Relaxed structures from a DFT study of an O vacancy holding one H in amorphous In-Zn oxide (In:Zn = 1:3)

They can include metastable forms and reference structures, such as a clean host or a free molecule. Learned potentials proposed many of the starting structures, and made any amorphous part.

A periodic cell (HIn18O80Zn54, charge +1), relaxed in HSE06:
153
Lattice="12.4634 0 0 0 12.4634 0 0 0 12.4634" pbc="T T T"
In 0.784 6.95 0.013
Zn 7.606 10.696 0.003
O 0.477 4.884 0.075
O 10.441 3.547 0.168
O 9.998 7.013 0.166
O 3.318 3.587 0.591
O 6.144 2.145 0.696
Zn 11.078 5.232 0.735
Zn 3.842 5.44 0.784
In 10.492 9.059 0.851
O 6.174 11.645 0.875
H 6.409 3.008 1.029
Zn 8.979 2.733 1.135
O 0.703 1.901 1.166
Zn 4.205 1.987 1.242
Zn 6.981 5.308 1.183
Zn 3.033 8.27 1.153
O 4.905 8.829 1.188
O 12.458 8.397 1.316
Zn 0.744 10.432 1.268
Zn 10.105 12.064 1.337
O 3.209 0.333 1.411
Zn 1.557 3.723 1.405
O 8.969 10.414 1.432
In 4.292 10.977 1.382
O 2.387 6.52 1.607
Zn 6.833 0.622 1.87
O 8.802 0.997 1.937
O 2.456 9.959 1.95
O 7.612 7.128 1.965
O 5.296 5.579 2.124
O 11.586 11.028 2.114
O 8.287 4.221 2.248
O 11.248 5.742 2.59
In 5.733 7.7 2.831
In 9.261 6.259 2.857
O 10.062 8.279 2.865
Zn 0.349 1.655 3.072
Zn 4.814 4.061 3.231
O 4.39 2.151 3.258
O 1.222 3.433 3.354
In 12.063 7.866 3.455
O 6.608 9.523 3.532
In 8.631 9.606 3.507
Zn 3.088 0.692 3.633
Zn 2.839 6.566 3.609
O 4.069 11.4 3.682
Zn 0.028 4.848 3.825
O 6.775 0.533 3.869
O 11.053 1.079 3.925
In 8.893 0.701 4.015
O 3.857 8.264 4.018
O 1.219 0.186 4.087
In 11.806 11.501 4.148
O 1.03 6.557 4.223
In 2.605 9.96 4.154
Zn 5.911 11.269 4.244
Zn 7.986 3.892 4.273
O 0.479 9.618 4.311
O 3.603 5.007 4.445
O 9.383 11.233 4.615
O 6.154 3.834 4.709
Zn 5.649 1.933 4.839
O 8.733 5.64 4.764
O 6.059 7.004 4.889
Zn 2.423 3.589 5.006
O 8.822 2.351 5.282
O 11.231 7.239 5.34
O 11.543 4.045 5.365
Zn 10.806 2.265 5.502
Zn 5.191 5.371 5.544
Zn 5.35 8.755 5.462
O 2.765 1.787 5.701
Zn 10.388 5.503 5.717
O 8.78 8.717 5.749
Zn 7.758 7.05 5.79
O 6.256 10.568 6.008
Zn 1.009 0.716 6.111
Zn 0.576 6.624 6.14
O 12.1 11.564 6.245
Zn 0.439 9.781 6.372
O 2.411 9.976 6.354
O 1.551 4.856 6.502
In 8.305 10.604 6.608
O 5.75 1.793 6.813
Zn 7.872 1.868 7.011
O 11.941 1.783 7.057
Zn 0.097 3.645 7.059
In 10.382 8.123 7.149
O 0.108 8.142 7.402
O 4.833 8.576 7.36
O 8.639 0.117 7.501
In 3.753 1.202 7.488
O 4.756 5.205 7.464
O 10.362 5.994 7.588
Zn 10.771 12.139 7.602
O 7.447 6.705 7.676
Zn 2.952 8.582 7.694
O 10.138 10.202 7.775
Zn 5.45 10.427 7.792
O 1.725 0.497 8.008
O 7.797 3.516 8.062
Zn 5.479 6.879 8.074
Zn 2.315 11.157 8.072
In 2.682 4.831 8.247
In 5.753 3.485 8.283
Zn 8.616 5.266 8.299
O 4.197 11.759 8.398
O 3.707 2.946 8.597
O 7.308 10.156 8.561
O 2.548 6.948 8.698
O 0.358 4.165 8.919
Zn 0.238 1.291 9.049
Zn 11.469 5.455 9.115
Zn 7.517 8.197 9.086
Zn 7.451 12.116 9.147
Zn 0.809 7.999 9.246
O 1.884 9.657 9.176
O 9.463 8.117 9.305
O 11.139 0.047 9.524
O 6.148 0.81 9.832
In 9.592 10.116 9.814
O 5.974 7.35 9.915
O 9.686 5.271 10.031
O 5.74 3.838 10.434
O 2.707 4.752 10.394
Zn 4.608 12.229 10.399
Zn 3.17 6.677 10.541
O 12.247 6.901 10.458
Zn 3.82 3.15 10.741
Zn 10.28 7.115 10.712
Zn 9.601 0.698 10.832
Zn 0.966 3.965 10.791
O 8.488 11.561 10.784
O 0.628 2.005 10.861
Zn 9.26 3.821 11.018
Zn 2.39 10.012 11.006
Zn 6.594 2.145 11.102
O 3.63 1.271 11.203
Zn 6.187 5.637 11.15
Zn 11.866 11.533 11.161
O 8.502 2.191 11.437
O 10.935 9.811 11.389
O 4.275 10.462 11.383
In 5.369 8.605 11.572
O 2.283 8.139 11.68
O 7.443 8.909 11.682
O 4.566 6.574 11.858
O 1.178 11.31 11.935
In 1.919 0.822 12.247
O 10.886 0.4 12.259
Zn 11.729 2.134 12.347
Zn 7.995 7.227 12.443

A periodic cell (HIn18O80Zn54, charge +1), relaxed in r2SCAN:
153
Lattice="12.4634 0 0 0 12.4634 0 0 0 12.4634" pbc="T T T"
O 0.497 4.869 0.084
Zn 7.885 7.011 0.089
O 10.449 3.557 0.16
O 9.958 6.947 0.176
O 3.355 3.6 0.556
Zn 11.092 5.243 0.74
Zn 3.93 5.461 0.666
O 6.296 2.467 0.823
In 10.492 8.981 0.856
O 6.254 11.646 0.868
Zn 9.025 2.678 1.123
O 0.725 1.915 1.176
O 4.891 8.809 1.241
Zn 4.393 2.089 1.27
Zn 6.835 4.425 1.345
Zn 2.997 8.296 1.31
O 0.045 8.366 1.308
Zn 0.729 10.418 1.273
Zn 10.072 11.99 1.306
O 3.333 0.437 1.403
Zn 1.604 3.741 1.412
O 8.943 10.335 1.4
In 4.332 11.022 1.383
O 2.482 6.472 1.562
Zn 6.833 0.763 1.752
O 8.834 0.946 1.895
O 7.659 7.26 2.017
O 2.455 10.024 1.957
O 5.349 5.475 2.068
O 11.561 10.983 2.091
O 8.445 4.142 2.383
O 11.248 5.73 2.606
In 5.753 7.585 2.811
In 9.22 6.203 2.856
O 10.084 8.25 2.88
Zn 0.352 1.667 3.085
Zn 4.752 4.045 3.245
O 4.33 2.161 3.335
O 1.24 3.44 3.352
Zn 3.057 0.682 3.508
In 12.064 7.842 3.461
In 8.581 9.535 3.48
Zn 2.84 6.551 3.61
O 6.527 9.498 3.604
O 4.083 11.414 3.664
O 6.768 0.616 3.787
Zn 0.008 4.821 3.825
O 11.066 1.091 3.936
O 3.833 8.243 3.929
O 1.239 0.165 4.048
In 8.887 0.702 3.98
In 11.787 11.487 4.123
O 1.038 6.525 4.215
In 2.606 9.982 4.174
Zn 5.934 11.369 4.193
O 0.469 9.61 4.326
Zn 8.026 3.86 4.383
O 3.598 5.011 4.473
O 9.381 11.212 4.564
O 6.161 3.834 4.687
O 8.731 5.637 4.829
Zn 5.652 1.932 4.855
O 6.064 6.979 4.917
Zn 2.397 3.602 5.027
O 8.827 2.308 5.335
Zn 5.447 8.87 5.29
O 11.556 4.004 5.389
O 11.243 7.211 5.36
Zn 10.802 2.23 5.542
Zn 5.206 5.335 5.551
Zn 10.409 5.473 5.742
O 8.748 8.715 5.735
O 2.649 1.848 5.799
Zn 7.761 7.042 5.843
O 6.315 10.769 5.975
Zn 1.007 0.707 6.122
Zn 0.585 6.629 6.145
O 12.114 11.615 6.225
Zn 0.409 9.814 6.386
O 2.378 10.027 6.369
O 1.533 4.874 6.506
In 8.334 10.648 6.586
O 5.742 1.813 6.835
O 11.884 1.762 7.149
Zn 7.873 1.863 7.063
Zn 0.106 3.623 7.09
In 10.374 8.126 7.137
O 4.806 8.695 7.12
O 0.118 8.162 7.403
In 3.723 1.233 7.523
O 4.788 5.259 7.488
O 8.694 0.151 7.552
O 10.347 6.001 7.61
Zn 2.963 8.604 7.649
Zn 10.773 12.238 7.556
O 10.194 10.225 7.689
Zn 5.447 10.51 7.702
O 7.453 6.816 7.8
Zn 5.498 7.027 7.763
O 7.801 3.567 8.039
O 1.699 0.487 8.053
Zn 2.304 11.16 8.115
In 5.762 3.505 8.321
In 2.679 4.867 8.253
Zn 8.604 5.309 8.332
O 4.192 11.78 8.417
O 7.265 10.208 8.514
O 3.707 2.995 8.627
O 2.566 6.989 8.677
O 0.388 4.208 8.929
Zn 0.224 1.246 9.091
Zn 11.475 5.477 9.129
Zn 0.816 8.006 9.237
Zn 7.541 8.37 9.222
O 1.909 9.65 9.21
Zn 7.47 12.076 9.202
O 9.499 8.189 9.332
O 5.598 7.853 9.638
O 11.123 12.369 9.555
In 9.863 10.208 9.77
O 6.209 0.795 9.926
O 9.692 5.277 10.047
H 5.604 7.006 10.121
O 2.705 4.802 10.43
Zn 4.627 12.244 10.397
O 5.746 3.758 10.485
Zn 3.205 6.704 10.525
O 12.256 6.926 10.468
Zn 10.247 7.127 10.735
Zn 3.804 3.178 10.778
Zn 0.962 3.963 10.8
O 8.542 11.458 10.799
Zn 9.592 0.654 10.856
O 0.609 2.002 10.863
Zn 9.262 3.799 11.003
Zn 2.399 10.021 11.034
O 3.632 1.288 11.137
Zn 6.575 2.076 11.296
Zn 11.941 11.554 11.253
O 8.533 2.154 11.42
O 11.062 9.792 11.437
Zn 6.405 5.243 11.482
O 4.252 10.557 11.476
O 7.397 8.735 11.619
O 4.815 6.503 11.667
O 2.433 8.132 11.715
In 5.302 8.699 11.665
O 1.244 11.331 11.984
O 10.899 0.397 12.278
In 1.979 0.865 12.274
Zn 11.733 2.14 12.371
In 0.848 6.937 12.442
Zn 7.627 10.602 12.415

A periodic cell (HIn18O80Zn54, charge +1), relaxed in HSE06:
153
Lattice="12.4634 0 0 0 12.4634 0 0 0 12.4634" pbc="T T T"
O 0.487 4.891 0.079
Zn 7.893 7.011 0.103
O 10.455 3.544 0.181
O 9.962 6.954 0.172
O 3.356 3.607 0.556
Zn 3.932 5.469 0.674
O 6.302 2.461 0.829
Zn 11.087 5.236 0.755
In 10.487 8.965 0.856
O 6.258 11.623 0.9
Zn 9.017 2.672 1.134
O 0.745 1.912 1.174
O 4.896 8.794 1.24
Zn 4.392 2.096 1.261
Zn 3.005 8.292 1.286
O 0.028 8.36 1.312
Zn 0.733 10.411 1.278
Zn 10.091 11.99 1.327
O 3.349 0.422 1.379
Zn 1.603 3.747 1.403
Zn 6.842 4.449 1.355
O 8.971 10.328 1.409
In 4.335 11.007 1.372
O 2.472 6.477 1.554
Zn 6.838 0.757 1.759
O 8.841 0.939 1.915
O 7.654 7.209 2.027
O 2.465 10.015 1.952
O 5.34 5.479 2.077
O 11.583 10.999 2.117
O 8.447 4.143 2.39
O 11.228 5.737 2.615
In 5.764 7.586 2.814
In 9.217 6.201 2.877
O 10.076 8.251 2.886
Zn 0.35 1.689 3.085
O 4.318 2.154 3.329
O 1.221 3.464 3.344
Zn 4.741 4.043 3.253
Zn 3.067 0.65 3.463
In 12.053 7.856 3.469
In 8.602 9.551 3.489
Zn 2.828 6.546 3.597
O 6.561 9.482 3.59
O 4.087 11.385 3.651
O 6.771 0.608 3.796
Zn 12.459 4.842 3.837
O 11.063 1.089 3.938
O 3.845 8.232 3.924
O 1.245 0.199 4.047
In 8.885 0.696 3.989
In 11.831 11.513 4.122
O 1.027 6.547 4.212
In 2.625 9.952 4.162
Zn 5.947 11.35 4.173
O 0.491 9.615 4.306
Zn 8.019 3.862 4.384
O 3.587 5.013 4.472
O 9.354 11.217 4.577
O 6.154 3.833 4.685
Zn 5.648 1.933 4.847
O 8.732 5.637 4.835
O 6.071 6.983 4.917
Zn 2.382 3.608 5.023
O 8.822 2.3 5.326
Zn 5.459 8.861 5.294
O 11.547 4.02 5.402
O 11.244 7.229 5.363
Zn 10.797 2.244 5.532
Zn 5.197 5.342 5.538
O 2.63 1.876 5.833
Zn 10.406 5.494 5.752
Zn 7.766 7.049 5.846
O 8.76 8.719 5.76
O 6.32 10.74 5.955
Zn 1.003 0.721 6.133
Zn 0.583 6.637 6.144
O 12.114 11.608 6.212
Zn 0.424 9.811 6.363
O 2.387 10.021 6.352
O 1.525 4.883 6.521
In 8.331 10.648 6.59
O 5.727 1.82 6.837
O 11.874 1.758 7.14
Zn 7.869 1.865 7.059
Zn 0.098 3.621 7.098
In 10.38 8.141 7.141
O 4.804 8.69 7.126
O 0.113 8.175 7.401
O 8.685 0.145 7.547
In 3.709 1.247 7.523
O 4.781 5.262 7.479
O 10.338 6.03 7.614
Zn 10.775 12.231 7.559
Zn 2.966 8.608 7.654
O 10.187 10.228 7.703
Zn 5.443 10.514 7.679
O 7.442 6.812 7.798
Zn 5.49 7.024 7.781
O 7.784 3.576 8.022
O 1.699 0.482 8.056
Zn 2.325 11.161 8.096
In 2.68 4.87 8.246
In 5.753 3.515 8.293
Zn 8.602 5.311 8.337
O 4.199 11.8 8.397
O 7.255 10.21 8.496
O 3.707 3.007 8.608
O 2.566 6.984 8.671
O 0.359 4.207 8.932
Zn 0.227 1.234 9.101
Zn 11.465 5.491 9.13
Zn 0.823 8.013 9.23
Zn 7.541 8.372 9.175
O 1.923 9.657 9.204
Zn 7.479 12.062 9.204
O 9.492 8.205 9.338
O 11.134 12.361 9.559
O 5.611 7.86 9.652
In 9.875 10.206 9.777
O 6.223 0.756 9.965
O 9.687 5.282 10.049
H 5.601 7.023 10.143
O 2.699 4.792 10.409
Zn 4.62 12.243 10.394
O 5.745 3.736 10.452
Zn 3.195 6.695 10.522
O 12.255 6.94 10.466
Zn 3.805 3.167 10.748
Zn 10.248 7.133 10.73
Zn 0.957 3.968 10.792
O 8.557 11.442 10.796
Zn 9.592 0.64 10.873
O 0.61 2.004 10.87
Zn 9.28 3.812 11.032
Zn 2.401 10.015 11.035
O 3.604 1.281 11.12
Zn 6.594 2.079 11.289
Zn 11.937 11.547 11.265
O 8.548 2.159 11.416
O 11.055 9.789 11.446
Zn 6.382 5.226 11.452
O 4.257 10.536 11.482
O 4.809 6.508 11.654
O 2.406 8.12 11.708
In 5.315 8.697 11.672
O 7.388 8.733 11.66
O 1.245 11.334 11.987
O 10.9 0.393 12.288
In 1.979 0.86 12.273
Zn 11.743 2.129 12.378
In 0.833 6.946 12.443
Zn 7.638 10.593 12.434
